Relaxed structures from a DFT study of these cases:
- an O vacancy with added 2 F near the interface of amorphous HfO2 on amorphous InGa3Zn2O8
- an O vacancy near the interface of amorphous HfO2 on amorphous InGa3Zn2O8

They can include metastable forms and reference structures, such as a clean host or a free molecule. Learned potentials proposed many of the starting structures, and made any amorphous part.

A periodic cell (F2Ga30Hf40In10O159Zn20), relaxed in r2SCAN:
261
Lattice="11 0 0 0 11 0 0 0 25.96" pbc="T T T"
O 6.322 8.392 0.011
Ga 0.876 4.836 0.222
O 0.655 1.322 0.355
Ga 1.842 9.328 0.551
O 4.537 5.735 0.734
O 4.293 10.972 0.66
O 0.593 8 0.801
O 3.483 8.444 0.917
Zn 4.78 1.871 0.995
O 10.286 5.811 0.966
In 9.735 2.435 1.078
O 7.711 9.954 1.341
Zn 7.293 0.842 1.723
O 1.855 5.497 1.698
O 7.194 5.855 1.718
Zn 7.107 7.959 1.795
In 9.81 9.809 1.821
O 1.057 10.348 1.911
Ga 1.417 1.284 2.115
O 6.241 2.591 2.136
Zn 5.753 4.548 2.113
Ga 4.531 9.756 2.095
O 3.174 2.012 2.178
Ga 0.524 6.758 2.283
O 9.074 7.772 2.31
O 9.375 0.85 2.442
O 0.605 3.029 2.363
O 8.888 3.694 2.548
Ga 8.91 5.575 2.53
In 3.489 6.76 2.469
Zn 2.66 3.826 2.696
O 5.266 8.06 2.86
O 5.78 0.036 2.985
O 1.717 7.846 3.167
O 4.27 4.884 3.367
O 3.358 10.144 3.461
Zn 7.579 2.798 3.639
O 10.6 5.776 3.567
Zn 4.051 0.983 3.715
Ga 1.518 9.657 3.72
Ga 0.202 4.053 3.889
O 1.203 0.74 4.041
O 10.351 9.622 3.957
O 8.173 6.04 4.269
In 10.111 0.779 4.47
O 1.932 4.27 4.549
In 9.114 7.92 4.472
Ga 6.773 10.614 4.455
Ga 5.512 7.832 4.711
O 7.152 8.854 4.677
O 3.512 6.9 4.843
O 8.025 0.979 4.864
O 10.266 2.93 5.001
O 6.593 3.516 5.081
Ga 3.497 5.053 5.149
O 3.675 1.925 5.288
Ga 7.246 5.136 5.535
O 1.711 9.354 5.591
O 5.9 6.361 5.708
O 5.897 0.219 5.958
In 1.927 1.136 6.045
Ga 2.836 8.037 6.105
Zn 5.051 2.882 6.172
O 4.654 8.657 6.338
O 9.821 7.858 6.415
O 10.859 0.235 6.474
Ga 7.456 1.149 6.71
Zn 0.116 9.235 6.696
Ga 10.438 3.381 6.775
O 4.062 4.515 6.826
O 10.654 5.145 7.118
Ga 4.838 10.336 7.13
O 8.044 5.079 7.208
O 0.992 2.528 7.337
Zn 5.706 7.145 7.423
O 3.146 10.979 7.446
O 9.044 2.274 7.454
Ga 9.198 6.531 7.542
O 6.29 2.298 7.578
O 8.317 10.716 7.623
O 2.14 7.395 7.681
Ga 9.921 0.623 8.025
O 7.493 7.54 8.101
Zn 1.009 5.84 8.185
O 0.597 9.69 8.609
O 5.867 10.246 8.643
In 7.704 3.572 8.72
Ga 4.192 4.651 8.749
Ga 7.554 9.308 8.679
O 4.592 6.642 8.906
Zn 1.75 2.622 9.028
Ga 2.334 10.316 8.963
O 10.324 6.821 9.117
Zn 5.349 1.657 9.19
O 3.728 2.882 9.154
Ga 2.908 7.37 9.438
O 5.992 4.577 9.501
O 2.42 5.44 9.555
O 9.988 0.912 9.812
O 3.524 9.133 9.751
Ga 10.83 8.584 9.9
O 9.042 9.136 9.857
O 1.928 0.759 9.967
O 7.096 2.014 10.102
O 9.196 4.117 10.072
In 6.333 6.483 10.254
O 6.477 8.614 10.431
O 4.657 0.648 10.646
Ga 9.656 5.789 10.56
O 1.408 7.746 10.611
Ga 5.084 9.877 10.571
Ga 8.465 0.989 10.84
O 1.232 3.157 10.8
Zn 0.435 0.262 11.012
O 8.235 6.739 11.195
In 3.182 1.956 11.325
Ga 1.917 4.856 11.358
Ga 8.112 8.65 11.445
O 0.043 5.344 11.686
O 3.554 3.979 11.761
O 10.963 9.468 11.775
O 7.892 10.534 11.769
Zn 6.924 2.906 11.871
In 10.356 3.193 11.976
O 5.102 6.522 11.966
O 8.626 2.167 12.227
Ga 1.109 8.008 12.474
O 10.946 1.154 12.606
O 5.11 9.664 12.552
Ga 4.694 4.927 12.761
O 2.144 6.201 12.845
O 2.669 0.938 13.048
F 6.095 1.289 13.045
O 6.2 3.982 13.156
Zn 5.739 7.812 13.198
O 7.598 8.474 13.285
Zn 3.466 10.215 13.438
Zn 10.183 10.489 13.378
O 1.038 3.562 13.502
O 10.611 7.404 13.462
Hf 6.831 10.548 13.593
O 9.534 4.424 13.765
Hf 0.255 5.478 13.881
O 2.24 8.56 13.872
Hf 1.152 1.686 14.216
Zn 8.997 7.516 14.548
O 8.627 10.79 14.501
O 4.356 5.138 14.581
Hf 3.216 6.832 14.727
O 0.497 10.728 14.879
O 4.996 7.835 14.965
Hf 6.01 3.796 15.228
F 4.851 2.03 15.307
O 10.282 2.166 15.327
O 3.305 10.33 15.336
O 1.662 5.686 15.389
O 5.97 10.509 15.414
O 7.663 2.572 15.56
Hf 9.172 4.102 15.748
O 7.29 5.239 15.701
O 10.123 5.989 15.694
O 2.307 2.011 15.84
Hf 1.549 9.554 16.05
Hf 8.934 1.035 16.085
O 8.001 8.08 16.075
Hf 6.116 8.768 16.503
Hf 4.202 0.541 16.602
O 2.67 7.709 16.599
O 0.005 8.228 16.761
O 0.022 3.995 17.003
Hf 0.705 6.304 17.077
O 5.465 4.004 17.178
Hf 1.807 3.061 17.412
O 9.762 10.531 17.394
O 5.444 7.177 17.647
O 2.245 10.585 17.627
O 5.883 1.134 17.721
O 8.515 4.39 17.707
Hf 6.859 5.587 17.842
Hf 9.104 8.566 17.762
O 4.721 9.739 17.765
O 9.245 1.933 17.946
O 2.227 4.963 18.05
O 7.323 9.614 18.041
O 3.465 1.97 18.132
Hf 3.654 8.013 18.45
O 0.817 1.858 18.659
O 8.223 6.899 18.67
Hf 5.3 2.848 18.866
Hf 10.028 3.662 18.876
O 10.757 5.777 18.862
O 1.646 7.577 18.99
Hf 10.079 0.511 19.137
Hf 6.47 0.001 19.36
Hf 2.66 0.493 19.473
O 6.121 4.747 19.537
O 10.131 8.46 19.543
O 3.828 6.475 19.756
O 6.933 2.079 19.858
Hf 1.765 5.668 19.959
O 3.228 9.457 20.036
O 4.632 0.903 20.108
O 0.766 10.741 20.074
O 8.422 10.825 20.148
O 0.739 3.939 20.311
O 8.847 4.551 20.254
Hf 9.452 6.515 20.409
O 9.803 2.118 20.494
O 4.191 3.438 20.489
Hf 0.921 8.779 20.565
O 6.169 9.762 21.013
O 2.313 1.64 21.172
Hf 4.759 5.307 21.238
Hf 7.645 3.279 21.311
O 0.397 6.795 21.27
O 8.079 7.702 21.324
Hf 0.498 2.361 21.547
O 2.644 5.572 21.783
Hf 8.166 9.639 21.837
Hf 4.369 9.031 21.883
Hf 4.211 2.014 22.048
O 5.324 7.189 22.04
O 10.328 9.483 21.957
O 6.654 4.896 22.058
O 2.306 8.419 22.143
O 9.155 5.712 22.45
O 6.223 2.139 22.522
O 4.17 10.947 22.528
O 4.252 3.986 22.943
O 8.693 2.844 22.985
Hf 7.278 6.679 22.955
O 0.452 3.524 23.139
Hf 1.641 6.744 23.107
O 0.443 0.955 23.229
O 7.299 8.694 23.534
O 8.723 10.768 23.514
Hf 10.712 10.162 23.782
Hf 9.628 4.431 23.927
O 3.178 1.712 24.045
O 0.32 8.189 23.967
O 4.319 8.916 24.009
Hf 7.106 2.195 24.419
O 3.122 6.375 24.419
O 0.332 5.79 24.543
O 5.825 5.967 24.481
Hf 3.924 10.851 24.566
O 6.072 0.295 24.67
Hf 1.271 2.205 24.659
O 8.532 6.466 24.731
Hf 4.156 4.489 24.832
O 1.924 10.247 24.933
O 8.046 3.883 25.149
Hf 7.525 9.981 25.173
O 5.427 2.993 25.415
Hf 10.206 7.354 25.42
Hf 4.673 7.455 25.367
O 10.685 3.492 25.532
O 2.341 3.828 25.489
O 9.638 9.411 25.539
Zn 7.197 5.457 25.829
O 8.209 1.225 25.875

A periodic cell (F2Ga30Hf40In10O159Zn20, charge +2), relaxed in HSE06:
261
Lattice="11 0 0 0 11 0 0 0 25.96" pbc="T T T"
O 6.328 8.365 0.002
Ga 0.861 4.86 0.217
O 0.624 1.328 0.372
Ga 1.812 9.34 0.567
O 4.508 5.745 0.714
O 0.638 7.952 0.738
O 4.281 10.992 0.655
O 10.256 5.841 0.943
O 3.468 8.474 0.903
Zn 4.738 1.897 1.009
In 9.706 2.464 1.111
O 7.674 9.968 1.335
Zn 7.258 0.864 1.743
O 1.825 5.507 1.697
O 7.177 5.888 1.722
Zn 7.081 7.981 1.811
In 9.743 9.854 1.863
O 0.975 10.348 1.915
Ga 1.369 1.306 2.128
Zn 5.716 4.589 2.111
Ga 4.494 9.796 2.103
O 3.122 2.035 2.179
O 6.197 2.627 2.155
Ga 0.488 6.776 2.265
O 9.062 7.808 2.339
O 0.553 3.041 2.376
O 9.303 0.89 2.478
O 8.847 3.733 2.548
In 3.445 6.792 2.45
Ga 8.881 5.61 2.555
Zn 2.622 3.852 2.701
O 5.214 8.104 2.846
O 5.745 0.071 3.012
O 1.678 7.879 3.135
O 4.222 4.939 3.358
O 3.297 10.196 3.44
O 10.575 5.792 3.547
Zn 4.018 1.028 3.712
Zn 7.53 2.872 3.657
Ga 1.465 9.69 3.702
Ga 0.159 4.077 3.884
O 1.131 0.784 4.043
O 10.252 9.683 3.995
O 8.166 6.073 4.306
In 10.049 0.823 4.506
In 9.027 7.981 4.49
Ga 6.718 10.686 4.505
O 1.889 4.296 4.553
Ga 5.441 7.91 4.692
O 7.081 8.92 4.671
O 3.476 6.951 4.827
O 7.989 1.013 4.951
O 10.201 2.983 5.01
O 6.583 3.582 5.126
Ga 3.452 5.101 5.133
O 3.667 1.989 5.278
O 1.582 9.376 5.546
Ga 7.192 5.215 5.569
O 5.881 6.474 5.702
O 5.857 0.282 6.014
In 1.867 1.307 5.985
Ga 2.757 8.113 6.032
Zn 5.031 2.939 6.202
O 4.557 8.761 6.308
O 9.688 7.94 6.449
O 10.776 0.361 6.544
Zn 10.991 9.347 6.651
Ga 7.42 1.183 6.781
Ga 10.357 3.436 6.776
O 4.049 4.59 6.802
Ga 4.701 10.439 7.127
O 10.474 5.196 7.204
O 0.984 2.709 7.258
O 7.894 5.212 7.299
O 2.981 0.056 7.352
Zn 5.629 7.287 7.382
O 6.278 2.36 7.637
O 9.028 2.361 7.586
Ga 9.066 6.639 7.587
O 2.006 7.508 7.59
O 8.249 10.813 7.797
Zn 0.923 5.941 8.058
Ga 9.881 0.666 8.168
O 7.352 7.703 8.235
O 0.353 9.823 8.641
Ga 4.162 4.739 8.728
O 5.702 10.456 8.667
In 7.618 3.644 8.759
O 4.508 6.756 8.854
Ga 7.399 9.471 8.858
Ga 2.14 10.431 8.862
Zn 1.711 2.686 8.951
O 3.699 2.944 9.083
O 10.111 6.915 9.183
Zn 5.432 1.638 9.259
Ga 2.825 7.485 9.294
O 2.317 5.528 9.395
O 5.943 4.728 9.498
O 3.378 9.27 9.578
O 1.805 0.871 9.896
Ga 10.645 8.652 9.926
O 9.906 1.018 9.999
In 6.3 6.708 10.14
O 8.901 9.387 10.125
O 7.136 2.102 10.247
O 8.821 4.191 10.459
O 1.316 7.793 10.456
O 6.397 8.899 10.49
Ga 4.831 10.002 10.606
Ga 9.487 5.885 10.653
O 4.616 0.823 10.774
O 1.183 3.277 10.761
Zn 0.376 0.248 11.034
Ga 8.337 0.944 10.999
In 3.216 2.239 11.132
Ga 1.845 5.051 11.195
O 8.118 6.913 11.204
O 3.528 4.29 11.479
O 10.968 5.43 11.629
Ga 7.919 8.831 11.674
Zn 7.465 3.47 11.84
O 0.02 9.494 11.803
O 5.132 6.743 11.855
In 10.495 3.145 12.043
O 7.67 10.728 12.239
Ga 1.217 8.004 12.303
O 4.62 9.602 12.373
O 8.791 2.001 12.469
Ga 4.79 5.103 12.477
O 2.152 0.922 12.614
O 2.017 6.304 12.744
O 0.713 1.066 12.856
O 6.154 4.038 13.043
Zn 5.638 8.149 13.11
F 3.987 2.611 13.409
O 7.575 8.337 13.421
O 1.108 3.68 13.495
O 10.613 7.553 13.534
O 9.493 4.337 13.576
Zn 3.379 10.256 13.568
O 2.259 8.653 13.704
Hf 0.184 5.534 13.779
Zn 10.58 9.589 13.771
Hf 7.586 0.519 14.16
Hf 2.15 2.147 14.319
O 4.238 5.405 14.287
Zn 8.813 7.339 14.511
Hf 3.086 7.059 14.662
F 6.172 2.027 14.77
O 9.127 10.501 14.794
O 4.872 8.022 14.911
O 3.387 0.492 15
Hf 5.208 3.839 15.064
O 8.771 1.971 15.256
O 1.546 5.866 15.29
O 0.602 10.271 15.293
O 6.222 10.534 15.329
Hf 8.786 4.031 15.527
O 7 4.875 15.517
O 9.935 5.76 15.52
O 3.184 3.187 15.717
O 0.89 1.82 15.864
Hf 10.195 0.749 16.101
O 7.978 7.699 16.219
Hf 6.227 8.686 16.285
O 2.643 7.865 16.582
Hf 4.4 0.306 16.688
Hf 1.145 9.275 16.845
O 10.734 7.812 16.902
O 10.954 3.875 16.964
Hf 0.435 5.905 16.979
O 5.387 3.886 17.105
Hf 1.885 2.991 17.322
O 5.475 7.089 17.509
O 4.852 9.562 17.524
O 8.451 4.213 17.55
O 10.366 10.239 17.604
O 2.547 10.489 17.649
O 5.954 1.096 17.711
Hf 6.768 5.473 17.739
O 9.573 1.65 17.869
Hf 8.978 8.356 17.926
O 3.523 1.843 17.985
O 2.072 4.91 17.966
O 7.418 9.623 17.981
Hf 3.728 7.965 18.43
O 1.048 1.737 18.735
Hf 9.995 3.543 18.815
O 8.13 6.726 18.756
Hf 5.316 2.785 18.852
O 10.689 5.695 18.886
O 1.668 7.715 19.032
Hf 10.224 0.413 19.319
Hf 6.602 0.016 19.383
O 6.068 4.697 19.428
Hf 2.741 0.504 19.482
O 3.777 6.326 19.607
O 10.039 8.315 19.657
O 7.013 2.064 19.847
Hf 1.718 5.684 19.895
O 3.629 9.389 19.961
O 0.947 10.551 20.014
O 4.708 0.919 20.058
O 0.743 3.921 20.249
O 8.802 4.404 20.157
O 8.503 10.772 20.165
O 9.929 2.049 20.496
O 4.201 3.382 20.466
Hf 9.39 6.36 20.456
Hf 0.793 8.676 20.696
O 6.272 9.807 21.037
O 2.349 1.602 21.213
Hf 4.696 5.274 21.185
O 0.354 6.687 21.299
Hf 7.622 3.27 21.378
O 8.12 7.655 21.389
Hf 0.584 2.429 21.57
O 2.624 5.567 21.713
Hf 4.438 9.041 21.846
Hf 8.184 9.596 21.894
O 6.584 4.88 21.989
O 5.311 7.166 21.956
O 10.349 9.567 21.965
Hf 4.222 2.011 22.085
O 2.328 8.377 22.067
O 9.046 5.54 22.391
O 6.226 2.137 22.537
O 4.198 10.948 22.524
O 4.214 3.979 22.923
Hf 7.223 6.641 22.946
O 8.681 2.811 23.023
Hf 1.662 6.719 23.104
O 0.435 0.985 23.248
O 0.466 3.552 23.166
O 7.266 8.667 23.535
O 8.731 10.726 23.556
Hf 10.741 10.191 23.838
O 0.314 8.194 23.912
Hf 9.61 4.417 23.965
O 4.293 8.906 24.008
O 3.171 1.701 24.055
O 3.136 6.362 24.391
Hf 7.091 2.188 24.461
O 0.326 5.796 24.522
O 5.815 5.967 24.469
Hf 3.918 10.834 24.566
O 6.069 0.282 24.677
Hf 1.267 2.213 24.691
O 8.562 6.433 24.661
Hf 4.147 4.491 24.826
O 1.888 10.259 24.944
O 8.021 3.889 25.163
Hf 7.513 9.967 25.183
O 5.404 2.995 25.414
Hf 10.212 7.365 25.397
Hf 4.66 7.466 25.377
O 2.33 3.845 25.487
O 10.675 3.498 25.556
O 9.65 9.405 25.567
Zn 7.216 5.497 25.83
O 8.192 1.245 25.903

A periodic cell (F2Ga30Hf40In10O159Zn20, charge +2), relaxed in HSE06:
261
Lattice="11 0 0 0 11 0 0 0 25.96" pbc="T T T"
O 6.331 8.374 0.008
Ga 0.878 4.861 0.21
O 0.625 1.328 0.366
Ga 1.822 9.346 0.566
O 4.515 5.755 0.721
O 4.292 10.996 0.659
O 0.63 7.973 0.766
O 10.276 5.841 0.938
O 3.472 8.476 0.909
Zn 4.75 1.901 1.009
In 9.721 2.459 1.107
O 7.69 9.964 1.342
Zn 7.273 0.862 1.748
O 1.836 5.507 1.697
O 7.186 5.885 1.721
Zn 7.087 7.978 1.81
In 9.758 9.842 1.864
O 0.991 10.353 1.921
Ga 1.378 1.303 2.122
Zn 5.717 4.59 2.098
Ga 4.503 9.795 2.103
O 3.13 2.032 2.177
O 6.206 2.629 2.157
Ga 0.503 6.775 2.272
O 9.062 7.795 2.345
O 0.565 3.037 2.374
O 9.317 0.885 2.478
O 8.864 3.734 2.546
In 3.457 6.787 2.451
Ga 8.89 5.612 2.555
Zn 2.627 3.848 2.7
O 5.221 8.1 2.848
O 5.756 0.069 3.007
O 1.693 7.875 3.146
O 4.23 4.927 3.36
O 3.312 10.193 3.448
O 10.584 5.79 3.546
Zn 7.539 2.88 3.649
Zn 4.03 1.028 3.708
Ga 1.481 9.689 3.703
Ga 0.161 4.071 3.88
O 1.14 0.78 4.047
O 10.258 9.673 3.996
O 8.177 6.06 4.315
In 10.054 0.815 4.5
In 9.028 7.974 4.491
Ga 6.724 10.675 4.5
O 1.89 4.287 4.556
Ga 5.444 7.9 4.693
O 7.083 8.91 4.678
O 3.483 6.936 4.829
O 7.995 0.997 4.953
O 10.202 2.973 5.004
O 6.602 3.564 5.138
Ga 3.456 5.086 5.133
O 3.674 1.993 5.272
O 1.586 9.368 5.548
Ga 7.196 5.204 5.571
O 5.884 6.461 5.7
O 5.853 0.271 6.006
In 1.874 1.314 5.979
Ga 2.754 8.097 6.025
Zn 5.038 2.933 6.201
O 4.555 8.745 6.31
O 10.775 0.356 6.543
O 9.682 7.937 6.453
Zn 10.989 9.343 6.639
Ga 7.412 1.173 6.773
Ga 10.354 3.426 6.768
O 4.053 4.579 6.807
Ga 4.7 10.426 7.12
O 10.466 5.187 7.187
O 2.983 0.054 7.344
O 0.983 2.706 7.256
O 7.887 5.202 7.309
Zn 5.613 7.267 7.38
O 6.272 2.343 7.64
O 9.024 2.357 7.584
Ga 9.062 6.628 7.582
O 2.002 7.486 7.581
O 8.24 10.808 7.8
Zn 0.922 5.916 8.042
Ga 9.874 0.66 8.156
O 7.338 7.689 8.231
O 0.35 9.811 8.634
Ga 4.156 4.717 8.735
O 5.695 10.442 8.664
In 7.611 3.628 8.755
Ga 7.386 9.457 8.85
Ga 2.139 10.416 8.847
Zn 1.708 2.676 8.95
O 4.499 6.732 8.86
O 3.696 2.921 9.088
O 10.108 6.889 9.176
Zn 5.41 1.617 9.255
Ga 2.814 7.465 9.286
O 2.304 5.504 9.389
O 5.94 4.704 9.511
O 3.371 9.25 9.564
O 1.803 0.856 9.883
Ga 10.64 8.63 9.906
O 9.894 1.017 9.99
In 6.298 6.691 10.129
O 8.894 9.362 10.104
O 7.114 2.096 10.249
O 1.309 7.773 10.448
O 8.814 4.159 10.479
O 6.381 8.878 10.492
Ga 9.486 5.858 10.645
Ga 4.812 9.976 10.612
O 4.602 0.795 10.778
O 1.171 3.257 10.76
Zn 0.37 0.228 11.003
Ga 8.32 0.93 10.965
In 3.196 2.212 11.141
Ga 1.837 5.03 11.194
O 8.118 6.888 11.187
O 3.528 4.279 11.462
O 10.962 5.416 11.628
Ga 7.922 8.8 11.656
Zn 7.438 3.462 11.83
O 0.013 9.481 11.774
O 5.176 6.693 11.871
In 10.485 3.112 12.06
O 7.668 10.704 12.193
Ga 1.195 7.987 12.294
O 4.56 9.555 12.374
O 8.734 1.964 12.488
Ga 4.793 5.058 12.474
O 2.048 0.899 12.613
O 2.013 6.301 12.736
O 0.606 1.071 12.839
O 6.128 3.951 13.088
Zn 5.639 8.132 13.105
F 3.93 2.509 13.308
O 7.577 8.316 13.402
O 1.111 3.673 13.477
O 10.608 7.553 13.526
O 9.497 4.299 13.591
Zn 3.343 10.234 13.588
O 2.196 8.651 13.729
Zn 10.596 9.619 13.724
Hf 0.169 5.523 13.773
Hf 7.657 0.585 14.063
Hf 2.132 2.126 14.31
O 4.221 5.409 14.268
Zn 8.812 7.362 14.531
Hf 3.056 7.049 14.648
O 9.128 10.545 14.713
O 4.851 8.013 14.899
O 3.331 0.469 15.024
F 5.941 1.955 14.98
Hf 5.205 3.906 15.105
O 8.714 2.002 15.246
O 0.566 10.354 15.248
O 1.534 5.827 15.272
O 6.295 10.549 15.267
O 6.998 4.914 15.53
O 9.925 5.783 15.507
Hf 8.791 4.065 15.567
O 3.211 3.173 15.674
O 0.873 1.859 15.863
Hf 10.179 0.781 16.084
O 7.943 7.735 16.23
Hf 6.169 8.681 16.3
Hf 4.787 0.491 16.408
O 2.578 7.807 16.555
Hf 1.083 9.23 16.743
O 10.678 7.796 16.912
O 10.943 3.897 16.96
Hf 0.448 5.905 16.984
O 5.356 3.952 17.13
Hf 1.922 2.967 17.315
O 4.717 9.749 17.329
O 5.438 7.193 17.547
O 8.424 4.254 17.571
O 10.289 10.249 17.554
O 6.114 1.196 17.74
O 9.608 1.692 17.85
Hf 6.76 5.538 17.765
O 3.571 1.752 17.89
Hf 8.94 8.404 17.943
O 2.266 10.158 17.946
O 2.079 4.888 17.967
O 7.321 9.624 18.009
Hf 3.634 8.095 18.419
O 1.105 1.699 18.694
Hf 10.003 3.571 18.832
O 8.123 6.76 18.771
Hf 5.332 2.816 18.87
O 10.693 5.704 18.891
O 1.641 7.683 19.071
Hf 10.26 0.419 19.292
Hf 6.636 0.071 19.428
Hf 2.782 0.47 19.432
O 6.059 4.753 19.431
O 3.767 6.409 19.598
O 10.037 8.358 19.651
O 7.031 2.128 19.895
Hf 1.731 5.694 19.895
O 4.751 0.961 20.04
O 3.693 9.439 19.979
O 0.751 3.909 20.239
O 8.804 4.436 20.158
O 0.911 10.662 20.206
O 8.54 10.786 20.165
O 4.196 3.421 20.449
O 9.953 2.06 20.459
Hf 9.405 6.382 20.468
Hf 0.796 8.713 20.689
O 6.297 9.843 21.063
O 2.402 1.61 21.175
Hf 4.694 5.324 21.159
O 0.352 6.71 21.314
Hf 7.642 3.318 21.415
O 8.125 7.66 21.399
Hf 0.618 2.384 21.543
O 2.634 5.585 21.708
Hf 4.466 9.062 21.867
Hf 8.203 9.605 21.912
O 6.571 4.91 21.989
O 5.322 7.187 21.973
O 2.344 8.401 22.049
O 10.334 9.495 22.019
Hf 4.234 2.036 22.075
O 9.037 5.523 22.39
O 4.231 10.973 22.532
O 6.238 2.17 22.555
O 4.217 3.998 22.913
O 8.704 2.8 23.034
Hf 7.228 6.649 22.956
O 0.477 3.521 23.143
Hf 1.679 6.747 23.098
O 0.459 0.967 23.238
O 7.272 8.679 23.543
O 8.743 10.742 23.568
Hf 10.755 10.188 23.851
O 3.183 1.718 24.048
Hf 9.637 4.407 23.958
O 0.375 8.206 23.958
O 4.297 8.922 24.018
O 3.148 6.37 24.39
Hf 7.103 2.193 24.468
O 0.34 5.793 24.506
O 5.825 5.973 24.479
Hf 3.933 10.854 24.568
O 6.084 0.292 24.69
Hf 1.275 2.212 24.679
O 8.576 6.452 24.66
Hf 4.156 4.496 24.813
O 1.906 10.28 24.955
O 8.04 3.898 25.156
Hf 7.525 9.971 25.191
O 5.415 3.006 25.418
Hf 10.233 7.359 25.4
Hf 4.665 7.472 25.381
O 2.341 3.847 25.481
O 10.692 3.5 25.552
O 9.656 9.399 25.569
Zn 7.236 5.502 25.827
O 8.206 1.251 25.916
